Relaxed structures from a DFT study of interstitial H near the interface of amorphous SiO2 on amorphous InGaZnO4

They can include metastable forms and reference structures, such as a clean host or a free molecule. Learned potentials proposed many of the starting structures, and made any amorphous part.

A periodic cell (Ga20HIn20O150Si35Zn20, net moment 1 μB), relaxed in r2SCAN:
246
Lattice="11 0 0 0 11 0 0 0 26.3236" pbc="T T T"
Si 9.318 10.092 0.124
O 4.746 10.31 0.055
O 7.626 9.995 0.172
O 6.718 1.911 0.387
O 9.773 0.564 0.454
O 1.541 7.491 0.504
Zn 8.838 2.156 0.61
O 4.633 3.766 0.565
Zn 0.459 5.793 0.587
Ga 6.276 0.177 0.722
O 2.144 2.516 0.716
O 2.091 10.444 0.794
In 5.401 5.818 0.947
O 9.559 6.03 1.011
O 6.646 7.487 1.169
O 9.988 9.043 1.191
In 8.636 7.564 1.939
Ga 0.903 8.727 1.901
Zn 2.996 3.893 1.965
In 1.881 1.016 2.184
O 9.04 3.259 2.172
O 1.069 4.751 2.193
O 6.054 10.805 2.482
O 4.291 5.419 2.685
Zn 4.615 9.388 2.676
O 2.691 8.465 2.819
Ga 10.684 3.638 2.857
O 10.947 7.489 3.095
O 0.721 10.265 3.125
O 6.002 2.875 3.157
O 0.448 2.044 3.324
O 3.505 10.939 3.302
O 3.139 2.549 3.419
Zn 7.856 2.509 3.466
Zn 3.653 7.009 3.737
O 8.156 8.558 3.705
Ga 5.556 4.537 3.791
O 7.021 5.658 3.911
Zn 0.805 5.923 3.898
Zn 7.398 10.303 3.854
In 5.023 1.23 3.979
Ga 2.24 9.856 4.13
O 8.547 0.846 4.218
O 5.127 8.237 4.233
O 10.361 4.553 4.498
In 10.629 0.626 4.639
In 9.96 8.191 4.81
O 2.413 6.162 4.947
Zn 6.819 7.419 4.877
Ga 2.535 2.24 5.141
O 6.154 10.919 5.267
O 1.742 0.584 5.367
In 8.406 4.962 5.376
O 4.769 4.615 5.458
O 7.28 3.179 5.588
O 2.636 9.028 5.691
O 10.586 9.863 5.773
O 4.241 1.92 5.888
O 8.59 6.98 5.902
Zn 5.026 9.333 5.922
O 0.193 7.017 6.128
In 7.899 1.241 6.335
O 10.093 1.873 6.3
O 1.854 3.58 6.263
Zn 10.858 3.667 6.313
Ga 3.152 4.989 6.288
Ga 1.91 7.532 6.497
Ga 5.64 3.528 6.727
O 6.171 7.934 6.928
In 1.951 10.504 7.211
O 9.438 4.776 7.309
O 3.059 6.415 7.443
Ga 9.988 6.638 7.516
O 4.238 10.164 7.519
O 8.117 10.501 7.474
Ga 4.481 0.992 7.595
O 6.115 1.839 7.601
Zn 9.986 9.857 7.619
O 6.566 4.915 7.701
O 3.986 3.908 7.906
Ga 7.499 8.799 7.857
O 2.733 1.258 8.189
O 1.603 8.626 8.179
Zn 10.348 1.675 8.32
Zn 5.606 6.599 8.341
O 9.207 8.141 8.324
O 0.289 0 8.448
O 8.472 2.212 8.448
Ga 2.389 3.028 8.458
Ga 7.96 4.022 8.594
O 0.556 3.239 8.76
O 0.345 6.157 8.796
Ga 6.815 1.444 9.379
In 2.279 6.932 9.384
O 4.344 7.619 9.554
O 6.808 9.038 9.576
In 4.738 9.616 9.59
O 5.026 0.702 9.676
Ga 10.766 4.662 9.656
Zn 4.843 4.109 9.818
O 6.616 3.269 9.942
Zn 0.895 9.617 9.884
O 8.933 4.85 9.959
O 3.141 3.021 10.259
O 6.256 6.065 10.48
O 3.449 5.551 10.608
O 2.836 10.097 10.678
O 7.672 0.651 10.822
In 8.379 9.595 10.798
O 10.336 10.271 10.864
In 3.197 1.102 10.963
O 1.325 7.968 11.055
Ga 7.906 5.787 11.239
O 0.525 4.929 11.335
Ga 4.755 6.706 11.344
O 9.78 2.459 11.429
Zn 2.353 4.235 11.538
O 8.968 7.226 11.68
Ga 10.605 0.847 11.805
In 7.741 2.616 11.768
O 1.307 1.542 11.97
O 4.677 8.445 12.194
In 0.114 6.851 12.332
O 5.738 2.376 12.379
In 2.584 8.932 12.53
Zn 10.551 3.793 12.612
O 7.616 4.571 12.609
O 7.619 9.448 12.759
O 3.615 1.008 13.082
O 4.588 5.655 13.101
O 9.981 0.021 13.414
O 2.226 6.857 13.389
O 2.458 4.136 13.491
Zn 8.543 7.865 13.529
Ga 5.853 9.151 13.454
Zn 7.95 0.174 13.633
Si 5.116 1.438 13.57
O 10.24 5.455 13.658
O 10.429 8.349 13.703
O 5.914 0.011 13.754
O 1.419 10.083 13.812
In 5.978 4.138 13.909
Si 3.126 5.589 13.893
In 1.904 1.99 13.978
O 8.219 2.04 14.012
O 10.864 2.657 14.153
Si 10.861 9.841 14.158
O 6.67 7.758 14.41
O 5.12 2.451 14.806
O 4.052 8.996 14.829
H 3.816 8.056 14.91
Si 9.467 2.503 14.972
Si 9.757 5.409 15.197
O 8.655 6.61 15.42
O 9.075 3.983 15.533
O 6.336 5.291 15.524
O 3.436 5.72 15.498
Si 7.009 6.707 15.625
O 10.364 9.986 15.714
O 2.132 1.992 15.959
O 0.034 5.649 16.143
O 9.73 1.514 16.22
Si 4.054 9.707 16.369
O 5.359 10.621 16.354
O 7.9 10.739 16.527
O 2.714 10.516 16.662
Si 9.512 10.977 16.665
O 4.41 3.741 17.025
Si 3.615 5.126 17.015
O 6.645 7.402 17.04
Si 2.454 1.056 17.195
Si 6.535 0.187 17.304
O 6.33 1.785 17.444
O 4.247 8.504 17.389
O 2.116 4.96 17.626
Si 0.586 5.492 17.641
Si 4.976 2.553 17.944
O 3.787 1.46 18.042
O 4.498 6.084 17.993
Si 5.333 7.457 17.988
O 9.965 10.746 18.19
O 1.245 1.052 18.259
O 0.554 6.981 18.29
O 10.618 4.508 18.492
O 6.469 10.501 18.767
Si 10.904 0.732 19.074
O 10.014 2.061 19.327
O 5.362 3.152 19.402
O 5.872 8.006 19.42
O 2.589 8.038 19.646
Si 1.119 7.36 19.744
Si 10.341 3.568 19.781
Si 5.906 9.561 19.952
O 4.357 9.884 20.317
O 3.123 4.06 20.417
O 0.288 0.044 20.472
O 0.15 8.411 20.498
O 1.251 6 20.595
O 0.669 3.47 20.69
Si 4.702 3.876 20.671
O 9.13 4.155 20.702
O 5.286 5.374 20.892
Si 3.323 8.787 20.889
Si 1.762 4.562 21.103
Si 0.606 9.731 21.34
O 6.744 9.789 21.297
O 2.18 9.58 21.707
O 4.038 7.639 21.792
O 4.943 3.001 22.006
Si 5.027 6.4 22.115
Si 8.819 3.992 22.285
O 7.521 3.069 22.512
O 6.479 6.979 22.466
O 1.936 4.705 22.692
O 10.831 9.829 22.729
Si 6.764 10.387 22.822
O 6.08 0.852 22.885
O 8.898 8.065 22.863
Si 6.098 2.452 22.994
O 10.147 3.427 23.006
O 8.546 5.433 23.029
O 8.344 10.633 23.137
Si 7.863 6.902 23.255
O 4.39 5.539 23.357
Si 9.442 9.494 23.438
Si 2.926 5.053 23.908
O 6.09 9.386 23.868
O 5.765 2.92 24.509
Si 10.562 3.435 24.58
O 2.365 6.351 24.713
O 0.731 2.344 24.805
O 2.965 3.691 24.791
O 7.598 6.94 24.862
O 9.719 9.436 25.017
O 2.988 0.925 25.112
O 2.833 9.088 25.065
O 10.905 4.923 25.175
O 9.127 3.165 25.328
Si 2.237 2.364 25.426
In 8.708 5.265 25.663
Si 2.749 7.58 25.705
In 6.186 8.464 25.667
Si 3.147 10.479 25.889
Si 5.937 3.231 26.089
O 4.302 7.287 26.189
O 6.869 4.567 26.317

A periodic cell (Ga20HIn20O150Si35Zn20, charge -1), relaxed in r2SCAN:
246
Lattice="11 0 0 0 11 0 0 0 26.3236" pbc="T T T"
O 4.767 10.334 0.009
Si 9.316 10.088 0.106
O 7.626 10.006 0.155
O 9.787 0.56 0.407
O 6.74 1.922 0.421
O 1.533 7.517 0.501
Zn 8.856 2.145 0.633
O 4.633 3.758 0.592
Zn 0.477 5.804 0.57
Ga 6.277 0.186 0.722
O 2.146 2.542 0.723
O 2.126 10.481 0.804
In 5.388 5.824 0.96
O 9.585 6.037 1.013
O 6.67 7.469 1.143
O 9.982 9.047 1.181
Ga 0.874 8.731 1.922
Zn 2.982 3.912 1.994
In 8.644 7.553 1.959
O 9.028 3.314 2.142
In 1.887 1.04 2.193
O 1.072 4.783 2.19
O 6.021 10.816 2.474
O 4.255 5.443 2.692
Zn 4.585 9.41 2.681
Ga 10.672 3.677 2.841
O 2.641 8.482 2.834
O 5.961 2.908 3.148
O 10.906 7.512 3.114
O 0.689 10.28 3.141
O 0.419 2.066 3.282
O 3.489 10.953 3.34
O 3.11 2.551 3.438
Zn 7.826 2.591 3.441
Zn 3.619 7.03 3.747
O 8.125 8.572 3.693
Ga 5.535 4.571 3.795
Zn 7.414 10.338 3.8
O 6.992 5.705 3.901
Zn 0.793 5.955 3.894
In 5.013 1.258 4.005
O 8.526 0.909 4.139
Ga 2.213 9.877 4.148
O 5.076 8.273 4.233
O 10.347 4.604 4.476
In 10.598 0.659 4.603
In 9.928 8.231 4.833
Zn 6.798 7.472 4.852
O 2.379 6.191 4.98
Ga 2.495 2.222 5.162
O 6.201 10.944 5.252
O 1.671 0.575 5.402
In 8.387 5.008 5.37
O 4.739 4.606 5.458
O 7.282 3.219 5.552
O 2.57 9.064 5.72
O 10.196 9.988 5.794
O 4.176 1.874 5.917
O 8.583 7.009 5.928
Zn 5.02 9.417 5.904
O 1.817 3.593 6.239
O 0.186 7.122 6.18
In 7.911 1.25 6.257
O 10.086 1.917 6.257
Zn 10.837 3.716 6.277
Ga 3.114 4.97 6.279
Ga 1.923 7.553 6.539
Ga 5.633 3.542 6.735
O 6.163 8.008 6.845
O 9.441 4.818 7.305
In 1.98 10.533 7.278
O 3.154 6.438 7.433
O 6.129 1.849 7.505
Ga 9.959 6.696 7.532
O 4.219 10.166 7.538
Ga 4.497 0.993 7.665
O 6.534 4.968 7.661
Zn 9.877 9.98 7.697
O 7.895 10.674 7.772
O 3.981 3.947 7.919
Ga 7.42 8.821 7.915
Zn 5.286 6.593 7.952
O 1.66 8.634 8.242
O 2.753 1.284 8.314
Zn 10.419 1.742 8.274
O 9.166 8.227 8.333
O 8.538 2.252 8.392
O 0.284 0.02 8.464
Ga 7.94 4.043 8.539
Ga 2.438 3.074 8.552
O 0.602 3.282 8.805
O 0.333 6.207 8.822
Ga 6.994 1.209 9.138
In 2.284 6.945 9.441
O 4.418 7.552 9.484
O 5.117 0.665 9.619
Ga 10.759 4.696 9.671
O 6.789 8.899 9.652
In 4.754 9.581 9.685
O 6.63 3.163 9.79
Zn 4.942 4.146 9.944
O 8.911 4.846 9.932
Zn 0.977 9.611 9.964
O 3.22 3.087 10.337
O 7.737 0.557 10.721
O 3.394 5.635 10.74
O 6.211 5.742 10.829
In 8.43 9.491 10.769
O 2.889 10.102 10.755
In 3.218 1.117 10.928
O 10.384 10.204 10.905
O 1.414 7.984 11.15
Ga 7.966 5.705 11.325
Ga 4.789 6.776 11.274
O 9.801 2.385 11.417
O 0.439 4.923 11.391
In 7.749 2.555 11.453
Zn 2.289 4.267 11.578
O 8.974 7.192 11.716
Ga 10.656 0.81 11.786
O 1.34 1.53 11.957
O 4.771 8.495 12.051
In 0.15 6.876 12.385
O 5.959 2.526 12.518
Zn 10.249 3.864 12.625
O 8.09 4.346 12.621
In 2.701 8.907 12.732
O 7.591 9.448 12.696
O 3.692 1.239 13.041
O 4.482 5.94 13.277
O 9.981 0.072 13.433
Zn 7.971 0.188 13.51
O 2.462 4.193 13.522
O 2.083 6.881 13.529
Zn 8.54 7.962 13.516
Ga 5.793 9.214 13.478
O 5.985 0.098 13.606
Si 5.195 1.526 13.576
O 10.406 8.396 13.724
O 10.272 5.528 13.76
O 1.407 10.144 13.806
In 1.917 2.064 13.939
H 5.243 5.83 13.917
Si 3.011 5.649 14.029
O 10.877 2.734 14.164
Si 10.866 9.883 14.167
O 8.261 1.978 14.261
In 6.844 3.624 14.294
O 6.791 7.954 14.546
O 4.136 9.228 14.511
O 5.304 2.37 14.931
O 6.297 5.431 15.026
Si 9.588 2.474 15.082
Si 9.781 5.42 15.27
O 9.028 3.974 15.551
O 3.322 5.662 15.62
O 8.66 6.559 15.584
Si 7.028 6.737 15.594
O 10.4 10.011 15.734
O 2.176 2.018 15.924
Si 4.13 9.701 16.071
O 0.061 5.54 16.217
O 9.899 1.532 16.346
O 5.458 10.6 16.296
O 2.819 10.522 16.521
O 7.979 10.79 16.598
Si 9.586 10.979 16.727
Si 2.526 1.02 17.107
O 4.513 3.803 17.093
Si 3.546 5.082 17.113
O 6.568 7.099 17.085
O 4.286 8.448 17.072
Si 6.563 0.203 17.287
O 6.387 1.81 17.447
O 2.074 4.784 17.744
Si 0.585 5.418 17.722
Si 5.218 7.444 17.913
O 3.835 1.453 17.983
Si 5.019 2.544 17.958
O 4.305 6.131 18.097
O 1.329 0.972 18.198
O 10.049 10.687 18.24
O 0.606 6.937 18.295
O 10.551 4.506 18.567
O 6.45 10.557 18.769
Si 0.023 0.685 19.072
O 10.125 2.006 19.34
O 5.76 8.074 19.311
O 5.376 3.076 19.452
O 2.611 8.099 19.617
Si 1.169 7.367 19.735
Si 10.342 3.518 19.829
Si 5.868 9.593 19.916
O 3.135 4.009 20.445
O 4.341 9.936 20.356
O 0.439 0.026 20.475
O 0.178 8.396 20.495
O 1.346 6.019 20.594
O 0.668 3.502 20.738
Si 4.712 3.825 20.703
O 9.085 4.03 20.724
O 5.306 5.322 20.903
Si 3.348 8.786 20.896
Si 1.792 4.568 21.122
O 6.734 9.747 21.26
Si 0.648 9.701 21.357
O 4.08 7.613 21.744
O 2.201 9.499 21.779
O 4.933 2.969 22.051
Si 5.055 6.377 22.105
Si 8.801 3.935 22.316
O 6.512 6.952 22.432
O 7.505 3.023 22.583
O 1.954 4.725 22.707
O 10.823 9.832 22.711
O 8.926 8.032 22.84
Si 6.753 10.338 22.79
O 6.063 0.801 22.873
Si 6.078 2.397 23.034
O 10.143 3.389 23.022
O 8.555 5.402 23.002
O 8.333 10.595 23.1
Si 7.886 6.872 23.241
O 4.409 5.551 23.364
Si 9.439 9.47 23.42
O 6.094 9.327 23.833
Si 2.941 5.082 23.923
O 5.728 2.84 24.548
Si 10.57 3.439 24.593
O 2.374 6.388 24.705
O 0.75 2.359 24.807
O 2.975 3.725 24.81
O 7.619 6.924 24.842
O 9.708 9.419 24.999
O 3 0.956 25.107
O 2.828 9.118 25.067
O 10.914 4.935 25.159
Si 2.251 2.391 25.437
O 9.143 3.171 25.352
In 8.706 5.26 25.695
Si 2.748 7.612 25.712
In 6.198 8.459 25.663
Si 3.161 10.509 25.885
Si 5.931 3.221 26.113
O 4.296 7.311 26.201
O 6.844 4.574 26.277

A periodic cell (Ga20HIn20O150Si35Zn20, charge -1), relaxed in r2SCAN:
246
Lattice="11 0 0 0 11 0 0 0 26.3236" pbc="T T T"
O 4.746 10.343 0.014
O 7.617 10.013 0.148
Si 9.307 10.091 0.109
O 9.775 0.568 0.394
O 6.723 1.933 0.397
O 1.526 7.522 0.496
Zn 8.845 2.158 0.608
O 4.617 3.782 0.563
Zn 0.462 5.811 0.571
Ga 6.271 0.198 0.698
O 2.127 2.541 0.691
O 2.102 10.478 0.774
In 5.388 5.843 0.948
O 9.566 6.044 1.002
O 6.657 7.496 1.155
O 9.972 9.06 1.194
Zn 2.987 3.916 1.95
Ga 0.885 8.737 1.912
In 8.641 7.562 1.958
In 1.885 1.038 2.165
O 9.044 3.276 2.152
O 1.073 4.778 2.183
O 6.045 10.826 2.454
Zn 4.6 9.412 2.647
O 4.271 5.449 2.68
Ga 10.681 3.666 2.845
O 2.659 8.485 2.821
O 5.997 2.926 3.125
O 10.931 7.498 3.098
O 0.714 10.291 3.11
O 0.458 2.075 3.311
O 3.503 10.954 3.29
O 3.146 2.555 3.384
Zn 7.855 2.562 3.471
Zn 3.643 7.04 3.731
O 8.162 8.586 3.709
Ga 5.553 4.581 3.776
Zn 7.408 10.339 3.808
In 5.021 1.27 3.937
O 7.017 5.706 3.903
Zn 0.808 5.937 3.902
Ga 2.233 9.887 4.132
O 8.562 0.871 4.179
O 5.11 8.279 4.199
O 10.346 4.587 4.48
In 10.632 0.647 4.612
Zn 6.82 7.473 4.837
In 9.97 8.207 4.824
O 2.415 6.192 4.963
Ga 2.523 2.253 5.108
O 6.17 10.976 5.22
O 1.746 0.591 5.35
In 8.396 5.006 5.383
O 7.311 3.19 5.519
O 4.767 4.65 5.453
O 2.628 9.055 5.698
O 10.59 9.893 5.769
O 4.239 1.964 5.863
O 8.608 7.015 5.929
Zn 5.045 9.422 5.869
O 1.813 3.61 6.158
O 0.225 7.047 6.154
In 7.905 1.24 6.303
O 10.101 1.867 6.297
Zn 10.842 3.672 6.286
Ga 3.125 4.95 6.279
Ga 1.96 7.532 6.484
Ga 5.664 3.512 6.659
O 6.178 7.993 6.826
In 1.931 10.522 7.215
O 9.45 4.799 7.31
O 3.191 6.43 7.42
O 6.142 1.866 7.542
Ga 10.013 6.652 7.526
O 4.246 10.219 7.481
O 8.051 10.496 7.481
Ga 4.475 1.056 7.59
O 6.555 4.913 7.622
Zn 9.922 9.919 7.58
O 3.947 3.889 7.918
Zn 5.33 6.56 7.885
Ga 7.504 8.748 7.867
O 2.715 1.261 8.186
O 1.646 8.63 8.217
Zn 10.366 1.692 8.324
O 9.238 8.161 8.342
O 8.491 2.244 8.424
O 0.265 10.978 8.467
Ga 2.416 3.001 8.605
Ga 7.967 4.074 8.591
O 0.584 3.239 8.786
O 0.395 6.169 8.804
Ga 6.867 1.479 9.333
In 2.304 6.955 9.417
O 4.39 7.696 9.38
In 4.818 9.716 9.517
O 5.047 0.81 9.593
O 6.812 9.012 9.586
Ga 10.824 4.671 9.683
Zn 4.895 4.081 9.805
Zn 0.654 9.435 9.819
O 6.665 3.287 9.926
O 8.998 4.835 9.969
O 3.2 2.999 10.362
O 6.428 6.003 10.369
O 3.571 5.586 10.588
O 7.663 0.68 10.816
In 8.331 9.621 10.835
Ga 4.947 6.813 10.919
O 10.293 10.256 10.887
In 3.323 1.068 11.125
O 1.425 8.059 11.107
O 3.466 10.007 11.147
O 0.612 4.957 11.349
Ga 8.003 5.796 11.257
O 9.822 2.452 11.459
Zn 2.478 4.307 11.604
O 9.036 7.247 11.705
Ga 10.641 0.828 11.819
In 7.763 2.638 11.783
O 1.365 1.431 11.996
O 5.755 2.462 12.418
In 0.183 6.884 12.368
O 4.903 7.891 12.471
Zn 10.614 3.809 12.619
O 7.667 4.599 12.63
In 2.722 8.876 12.807
O 7.561 9.428 12.777
H 4.836 7.026 13.075
O 3.67 1.144 13.236
O 9.983 0.008 13.429
O 4.563 5.615 13.357
O 2.41 4.121 13.541
O 2.196 6.813 13.455
Zn 8.558 7.891 13.547
Zn 7.984 0.184 13.621
O 6.007 0.11 13.738
Si 5.197 1.532 13.655
O 10.273 5.464 13.675
O 10.443 8.35 13.743
Ga 5.859 9.201 13.675
O 1.415 10.109 13.881
In 1.897 1.966 14.033
O 8.257 2.061 14.008
In 6.061 4.207 13.987
Si 3.071 5.549 14.043
O 10.888 2.649 14.157
Si 10.866 9.844 14.199
O 6.818 7.848 14.602
O 4.14 9.203 14.559
O 5.284 2.513 14.907
Si 9.492 2.503 14.98
Si 9.828 5.398 15.225
O 8.767 6.6 15.55
O 9.121 3.981 15.552
O 6.415 5.341 15.611
O 3.273 5.639 15.647
O 10.352 9.979 15.748
Si 7.13 6.731 15.764
O 2.137 1.967 16.017
O 0.143 5.574 16.14
Si 4.096 9.671 16.135
O 9.748 1.509 16.228
O 5.389 10.616 16.322
O 7.905 10.744 16.549
O 2.771 10.46 16.588
Si 9.51 10.979 16.69
O 4.391 3.729 17.125
Si 3.569 5.098 17.14
O 4.317 8.419 17.116
Si 2.498 0.964 17.19
O 6.748 7.348 17.209
Si 6.525 0.186 17.298
O 6.344 1.784 17.471
Si 0.59 5.486 17.677
O 2.096 4.912 17.819
Si 4.978 2.513 17.986
Si 5.313 7.462 17.956
O 3.818 1.387 18.052
O 4.47 6.094 18.058
O 9.954 10.744 18.218
O 1.3 0.908 18.275
O 0.55 7.003 18.265
O 10.544 4.566 18.507
O 6.45 10.517 18.77
Si 10.933 0.71 19.077
O 10.085 2.072 19.282
O 5.726 8.065 19.411
O 5.353 3.082 19.464
O 2.579 8.13 19.593
Si 1.13 7.408 19.706
Si 10.322 3.583 19.769
Si 5.856 9.603 19.951
O 3.116 4.045 20.449
O 4.327 9.966 20.368
O 0.264 0.064 20.512
O 0.14 8.431 20.474
O 1.313 6.061 20.571
O 0.643 3.544 20.688
Si 4.691 3.852 20.701
O 9.077 4.098 20.687
O 5.285 5.351 20.896
Si 3.309 8.822 20.874
Si 1.76 4.61 21.095
Si 0.589 9.732 21.348
O 6.725 9.794 21.287
O 4.013 7.639 21.744
O 2.157 9.569 21.724
O 4.914 2.999 22.053
Si 5.007 6.41 22.087
Si 8.787 3.972 22.274
O 6.458 6.995 22.436
O 7.5 3.043 22.529
O 1.905 4.758 22.688
O 10.813 9.808 22.738
O 8.88 8.051 22.842
Si 6.745 10.377 22.816
O 6.059 0.839 22.905
Si 6.077 2.439 23.02
O 10.125 3.43 22.994
O 8.511 5.424 22.984
O 8.326 10.617 23.136
Si 7.837 6.891 23.23
O 4.369 5.569 23.342
Si 9.42 9.472 23.435
Si 2.907 5.087 23.899
O 6.073 9.366 23.852
O 5.751 2.915 24.53
Si 10.548 3.453 24.566
O 2.354 6.38 24.715
O 0.723 2.366 24.778
O 2.952 3.719 24.771
O 7.578 6.925 24.836
O 2.824 9.114 25.048
O 9.693 9.397 25.013
O 2.98 0.953 25.08
O 10.894 4.943 25.153
O 9.12 3.181 25.324
Si 2.226 2.389 25.404
In 8.696 5.276 25.671
Si 2.739 7.612 25.703
In 6.186 8.471 25.661
Si 3.146 10.51 25.863
Si 5.929 3.247 26.105
O 4.289 7.318 26.192
O 6.855 4.585 26.319

A periodic cell (Ga20HIn20O150Si35Zn20, charge -1), relaxed in HSE06:
246
Lattice="11 0 0 0 11 0 0 0 26.3236" pbc="T T T"
O 6.858 4.573 0.025
O 4.742 10.348 0.001
Si 9.289 10.086 0.082
O 7.599 9.982 0.154
O 9.722 0.567 0.358
O 6.689 1.919 0.394
O 4.617 3.795 0.546
O 1.536 7.519 0.528
Zn 8.827 2.169 0.607
Zn 0.428 5.825 0.6
Ga 6.258 0.179 0.705
O 2.154 2.525 0.709
O 2.12 10.484 0.802
In 5.382 5.822 0.946
O 9.525 6.077 1.003
O 6.652 7.467 1.124
O 9.972 9.072 1.17
In 8.622 7.617 1.912
Ga 0.92 8.736 1.938
Zn 2.982 3.896 1.988
In 1.906 1.034 2.196
O 9.033 3.256 2.176
O 1.044 4.761 2.191
O 6.055 10.795 2.46
O 4.313 5.419 2.692
Zn 4.626 9.403 2.745
O 2.704 8.484 2.842
Ga 10.673 3.643 2.865
O 10.952 7.508 3.103
O 0.742 10.275 3.117
O 5.978 2.867 3.175
O 0.405 2.019 3.257
O 3.515 10.952 3.322
O 3.103 2.539 3.422
Zn 7.851 2.563 3.508
O 8.165 8.586 3.665
Ga 5.56 4.532 3.819
Zn 3.645 7.011 3.762
O 7.022 5.637 3.934
Zn 0.795 5.931 3.932
Zn 7.416 10.337 3.857
In 5.038 1.218 4.001
O 8.555 0.878 4.245
Ga 2.239 9.887 4.157
O 5.132 8.213 4.25
O 10.348 4.566 4.488
In 10.647 0.656 4.64
In 9.954 8.207 4.804
Zn 6.836 7.419 4.866
O 2.417 6.163 4.955
Ga 2.571 2.229 5.18
O 6.132 10.875 5.231
O 1.75 0.578 5.362
In 8.414 4.993 5.434
O 7.333 3.204 5.538
O 4.774 4.609 5.481
O 2.619 9.038 5.703
O 10.525 9.897 5.728
O 8.591 7.004 5.833
O 4.275 1.911 5.874
Zn 5.049 9.32 5.958
O 0.202 7.068 6.127
O 1.868 3.609 6.188
O 10.158 1.913 6.288
Zn 10.902 3.716 6.332
Ga 3.152 4.992 6.314
In 8 1.324 6.355
Ga 1.909 7.561 6.546
Ga 5.659 3.55 6.76
O 6.233 7.954 6.937
In 2.011 10.521 7.246
O 9.511 4.843 7.3
O 6.172 1.855 7.53
O 3.002 6.402 7.463
O 4.247 10.159 7.532
O 8.145 10.568 7.457
Ga 4.538 0.98 7.618
Ga 10.056 6.673 7.553
Zn 10.037 9.914 7.621
O 6.65 4.915 7.662
Ga 7.534 8.872 7.849
O 4.007 3.916 7.925
O 2.772 1.309 8.086
O 9.242 8.195 8.228
O 1.641 8.663 8.212
Zn 10.427 1.727 8.35
O 0.345 0.037 8.435
O 8.538 2.263 8.399
Zn 5.756 6.645 8.428
Ga 2.457 3.016 8.573
Ga 7.963 4.038 8.681
O 0.624 3.309 8.776
O 0.387 6.21 8.828
Ga 6.88 1.409 9.307
In 2.33 6.982 9.43
O 4.389 7.641 9.534
O 5.092 0.697 9.564
O 6.864 9.029 9.564
Ga 10.774 4.723 9.68
In 4.789 9.624 9.679
O 6.646 3.217 9.891
Zn 4.899 4.123 9.883
O 8.947 4.907 9.975
Zn 1.042 9.688 10.02
O 3.207 2.995 10.321
O 6.251 5.98 10.399
O 3.475 5.567 10.605
O 7.759 0.587 10.688
In 8.469 9.505 10.832
O 2.986 10.182 10.806
O 10.4 10.312 10.845
O 1.477 8.019 11.123
In 3.422 1.152 11.199
Ga 7.9 5.907 11.346
Ga 4.811 6.712 11.348
O 9.783 2.422 11.428
O 0.526 4.952 11.356
O 9.164 7.34 11.374
Zn 2.355 4.267 11.545
Ga 10.671 0.856 11.842
In 7.702 2.449 11.757
O 1.38 1.534 12.03
O 5.61 2.087 12.108
O 4.778 8.419 12.16
In 0.131 6.922 12.304
O 7.648 4.391 12.479
Zn 10.43 3.84 12.586
O 7.549 9.429 12.705
H 7.185 6.695 12.768
In 2.741 8.867 12.78
O 4.59 5.662 13.085
O 3.63 1.076 13.327
O 2.2 6.805 13.396
Zn 8.402 7.788 13.397
O 9.978 10.995 13.401
O 2.485 4.131 13.481
Si 5.199 1.488 13.564
O 10.134 5.52 13.621
Ga 5.785 9.182 13.605
Zn 7.975 0.078 13.684
O 10.293 8.316 13.682
O 5.997 0.083 13.812
O 1.349 9.97 13.816
In 6.155 4.391 13.916
Si 3.142 5.582 13.905
O 8.245 1.986 13.953
In 1.884 2.079 14.031
O 10.843 2.712 14.139
Si 10.8 9.78 14.149
O 5.4 2.654 14.633
O 4.079 9.203 14.574
O 6.794 8.15 14.8
Si 9.441 2.502 14.93
Si 9.725 5.417 15.185
O 9.002 3.986 15.459
O 3.417 5.633 15.499
O 6.299 5.556 15.51
O 8.7 6.625 15.557
O 10.292 9.963 15.7
Si 7.089 6.894 15.779
O 2.117 1.961 16.002
O 0.048 5.539 16.099
Si 4.067 9.672 16.132
O 9.711 1.512 16.181
O 5.326 10.654 16.353
O 2.743 10.458 16.614
O 7.873 10.761 16.558
Si 9.48 10.981 16.647
O 4.426 3.728 17.035
Si 3.611 5.106 17.014
O 4.317 8.432 17.124
Si 2.476 0.969 17.181
Si 6.49 0.188 17.3
O 6.758 7.335 17.3
O 6.315 1.79 17.461
O 2.112 4.917 17.634
Si 0.59 5.456 17.602
O 3.781 1.433 18.044
Si 4.956 2.533 17.96
O 4.45 6.088 18.002
Si 5.291 7.463 17.964
O 0.562 6.959 18.226
O 9.951 10.749 18.167
O 1.284 0.932 18.273
O 10.604 4.521 18.491
O 6.417 10.521 18.777
Si 10.914 0.699 19.049
O 10.068 2.056 19.288
O 5.32 3.124 19.429
O 5.659 8.068 19.434
O 2.56 8.105 19.584
Si 1.118 7.37 19.672
Si 10.332 3.564 19.758
Si 5.807 9.61 19.947
O 0.118 8.386 20.438
O 4.28 9.973 20.37
O 0.226 0.02 20.472
O 3.091 4.014 20.485
O 1.303 6.029 20.542
O 0.628 3.518 20.712
Si 4.673 3.856 20.689
O 9.091 4.095 20.675
O 5.236 5.364 20.886
Si 3.276 8.812 20.859
Si 1.736 4.593 21.107
Si 0.551 9.693 21.306
O 6.67 9.803 21.288
O 2.113 9.546 21.703
O 3.979 7.647 21.752
O 4.948 3 22.029
Si 4.965 6.414 22.08
Si 8.792 3.966 22.258
O 6.417 6.981 22.445
O 7.524 3.014 22.518
O 1.866 4.781 22.699
O 10.777 9.771 22.698
O 8.841 8.034 22.832
Si 6.719 10.374 22.812
O 6.048 0.84 22.934
Si 6.093 2.44 23.009
O 10.121 3.448 23.011
O 8.483 5.414 22.957
O 8.303 10.603 23.113
Si 7.807 6.871 23.211
O 4.33 5.57 23.334
Si 9.39 9.456 23.407
Si 2.88 5.085 23.902
O 6.066 9.364 23.86
O 5.774 2.941 24.516
Si 10.53 3.476 24.581
O 0.698 2.39 24.827
O 2.931 3.709 24.765
O 2.347 6.364 24.753
O 7.557 6.901 24.82
O 9.664 9.392 24.987
O 2.947 0.944 25.087
O 2.815 9.105 25.078
O 10.859 4.965 25.174
O 9.103 3.209 25.337
Si 2.213 2.387 25.42
In 6.176 8.455 25.646
In 8.678 5.289 25.675
Si 2.738 7.604 25.725
Si 3.141 10.509 25.876
Si 5.928 3.245 26.096
O 4.29 7.305 26.205
